Relaxed structures: P-4m2 AlInAs2(001) [zincblende (100)] on Im-3 IrP3(100)

4 cells of AlInAs2(001) on 1 of IrP3(100), with [100] along [001]; the film is strained by −3.1% and −3.1% in the plane and +3.4% along its normal. The learned potential PET-MAD placed the film on the substrate, for up to three pairs of terminations. DFT then relaxed up to 6 Å on each side of the interface, with the rest of the substrate held and the rest of the film rigid, and the same atoms of each slab alone.

The interface (16 Al, 32 As, 16 In, 24 Ir and 72 P atoms), relaxed in r2SCAN+rVV10:
160
Lattice="8.0195 0 0 0 8.0195 0 0 0 60.48" pbc="T T F"
P 8.014 2.872 7.012
P 8.017 5.144 7.007
P 2.932 0 7.674
P 5.08 0.001 7.674
P 4.004 2.99 7.923
P 4.005 5.03 7.926
Ir 1.95 2.015 8.445
Ir 6.06 2.014 8.447
Ir 1.949 6.005 8.445
Ir 6.061 6.006 8.447
P 8.017 1.093 9.281
P 1.126 4.01 9.316
P 6.882 4.009 9.316
P 8.016 6.927 9.277
P 2.884 1.181 10.387
P 5.126 1.181 10.389
P 2.885 6.838 10.388
P 5.126 6.838 10.39
P 1.169 4.01 11.54
P 6.849 4.011 11.539
P 0.001 1.115 11.605
P 0 6.907 11.606
Ir 2.005 2.005 12.409
Ir 6.015 2.005 12.409
Ir 2.005 6.015 12.409
Ir 6.015 6.015 12.409
P 4.01 2.895 13.246
P 4.01 5.125 13.246
P 2.841 0 13.299
P 5.178 0 13.299
P 1.115 2.841 14.414
P 6.904 2.841 14.414
P 1.115 5.178 14.414
P 6.904 5.178 14.414
P 2.841 0 15.529
P 5.178 0 15.529
P 4.01 2.895 15.583
P 4.01 5.125 15.583
Ir 2.005 2.005 16.419
Ir 6.015 2.005 16.419
Ir 2.005 6.015 16.419
Ir 6.015 6.015 16.419
P 0 1.115 17.256
P 1.169 4.01 17.309
P 6.851 4.01 17.309
P 0 6.904 17.256
P 2.895 1.169 18.424
P 5.125 1.169 18.424
P 2.895 6.851 18.424
P 5.125 6.851 18.424
P 1.169 4.01 19.539
P 6.851 4.01 19.539
P 0 1.115 19.593
P 0 6.904 19.593
Ir 2.005 2.005 20.429
Ir 6.015 2.005 20.429
Ir 2.005 6.015 20.429
Ir 6.015 6.015 20.429
P 2.841 0 21.319
P 5.178 0 21.319
P 4.01 2.895 21.265
P 4.01 5.125 21.265
P 1.115 2.841 22.434
P 6.904 2.841 22.434
P 1.115 5.178 22.434
P 6.904 5.178 22.434
P 2.841 0 23.549
P 5.178 0 23.549
P 4.01 2.895 23.602
P 4.01 5.125 23.602
Ir 2.005 2.005 24.439
Ir 6.015 2.005 24.439
Ir 2.005 6.015 24.439
Ir 6.015 6.015 24.439
P 0.001 1.099 25.244
P 1.165 4.006 25.315
P 6.851 4.012 25.338
P 8.017 6.888 25.266
P 5.108 6.881 26.424
P 2.891 1.161 26.461
P 5.127 1.189 26.469
P 2.874 6.853 26.46
P 0.002 1.066 27.547
P 1.153 3.978 27.543
P 6.87 4.034 27.597
P 7.99 6.875 27.616
Ir 1.939 1.958 28.446
Ir 6.098 1.988 28.429
Ir 5.953 6.051 28.381
Ir 1.973 5.967 28.458
P 4.002 5.009 28.961
P 4.052 2.937 29.063
P 5.295 0.035 29.48
P 2.744 7.939 29.502
P 0.111 2.705 30.001
P 0.742 4.939 30.286
In 6.299 5.467 30.956
In 2.513 2.32 31.226
As 2.184 7.829 31.918
As 5.93 7.894 31.874
As 5.939 3.323 32.235
As 1.918 4.579 32.321
Al 8.018 0.064 33.236
Al 4.078 0.034 33.464
Al 7.856 3.992 33.59
Al 4.133 4.118 33.56
As 7.954 6.12 34.83
As 0.001 1.933 34.869
As 3.941 2.045 34.882
As 3.988 6.105 34.924
In 1.968 2.018 36.527
In 5.978 2.018 36.527
In 1.968 6.027 36.527
In 5.978 6.027 36.527
As 1.967 0.013 38.179
As 5.976 0.013 38.179
As 1.967 4.023 38.179
As 5.976 4.023 38.179
Al 3.971 0.013 39.576
Al 7.981 0.013 39.576
Al 3.971 4.023 39.576
Al 7.981 4.023 39.576
As 3.973 2.018 40.973
As 7.982 2.018 40.973
As 3.973 6.027 40.973
As 7.982 6.027 40.973
In 1.968 2.018 42.624
In 5.978 2.018 42.624
In 1.968 6.027 42.624
In 5.978 6.027 42.624
As 1.967 0.013 44.276
As 5.976 0.013 44.276
As 1.967 4.023 44.276
As 5.976 4.023 44.276
Al 3.971 0.013 45.673
Al 7.981 0.013 45.673
Al 3.971 4.023 45.673
Al 7.981 4.023 45.673
As 3.973 2.018 47.069
As 7.982 2.018 47.069
As 3.973 6.027 47.069
As 7.982 6.027 47.069
In 1.968 2.018 48.721
In 5.978 2.018 48.721
In 1.968 6.027 48.721
In 5.978 6.027 48.721
As 5.972 0.033 50.368
As 1.962 4.043 50.368
As 5.972 4.004 50.367
As 1.963 8.014 50.367
Al 3.967 0.01 51.791
Al 7.978 0.01 51.791
Al 3.968 4.02 51.791
Al 7.977 4.02 51.791
As 0.411 2.017 53.259
As 3.527 2.017 53.259
As 4.42 6.026 53.259
As 7.537 6.027 53.259
In 5.979 2.014 53.522
In 1.969 6.024 53.522

The strained slab of P-4m2 AlInAs2(001) [zincblende (100)] alone (16 Al, 32 As and 16 In atoms), relaxed in r2SCAN+rVV10:
64
Lattice="8.0195 0 0 0 8.0195 0 0 0 35.84" pbc="T T F"
In 1.926 2.017 6.93
In 5.936 6.027 6.932
As 5.936 0.473 7.273
As 5.936 3.562 7.273
As 1.927 4.483 7.271
As 1.927 7.571 7.27
Al 3.931 0.013 8.758
Al 7.942 0.013 8.758
Al 3.931 4.023 8.757
Al 7.942 4.023 8.758
As 3.914 2.018 10.179
As 7.96 2.018 10.179
As 3.951 6.027 10.179
As 7.923 6.027 10.179
In 1.927 2.019 11.824
In 5.937 2.019 11.824
In 1.927 6.029 11.824
In 5.937 6.029 11.824
As 1.926 0.014 13.475
As 5.936 0.014 13.475
As 1.926 4.024 13.475
As 5.936 4.024 13.475
Al 3.931 0.014 14.872
Al 7.941 0.014 14.872
Al 3.931 4.024 14.872
Al 7.941 4.024 14.872
As 3.932 2.019 16.269
As 7.942 2.019 16.269
As 3.932 6.029 16.269
As 7.942 6.029 16.269
In 1.927 2.019 17.92
In 5.937 2.019 17.92
In 1.927 6.029 17.92
In 5.937 6.029 17.92
As 1.926 0.014 19.572
As 5.936 0.014 19.572
As 1.926 4.024 19.572
As 5.936 4.024 19.572
Al 3.931 0.014 20.969
Al 7.941 0.014 20.969
Al 3.931 4.024 20.969
Al 7.941 4.024 20.969
As 3.932 2.019 22.365
As 7.942 2.019 22.365
As 3.932 6.029 22.365
As 7.942 6.029 22.365
In 1.927 2.019 24.017
In 5.937 2.019 24.017
In 1.927 6.029 24.017
In 5.937 6.029 24.017
As 5.932 0.035 25.664
As 1.922 4.044 25.664
As 5.932 4.006 25.663
As 1.922 8.015 25.663
Al 3.927 0.012 27.087
Al 7.937 0.011 27.087
Al 3.928 4.021 27.087
Al 7.937 4.021 27.087
As 0.37 2.018 28.555
As 3.487 2.019 28.555
As 4.38 6.028 28.555
As 7.496 6.028 28.555
In 5.938 2.015 28.818
In 1.929 6.025 28.818
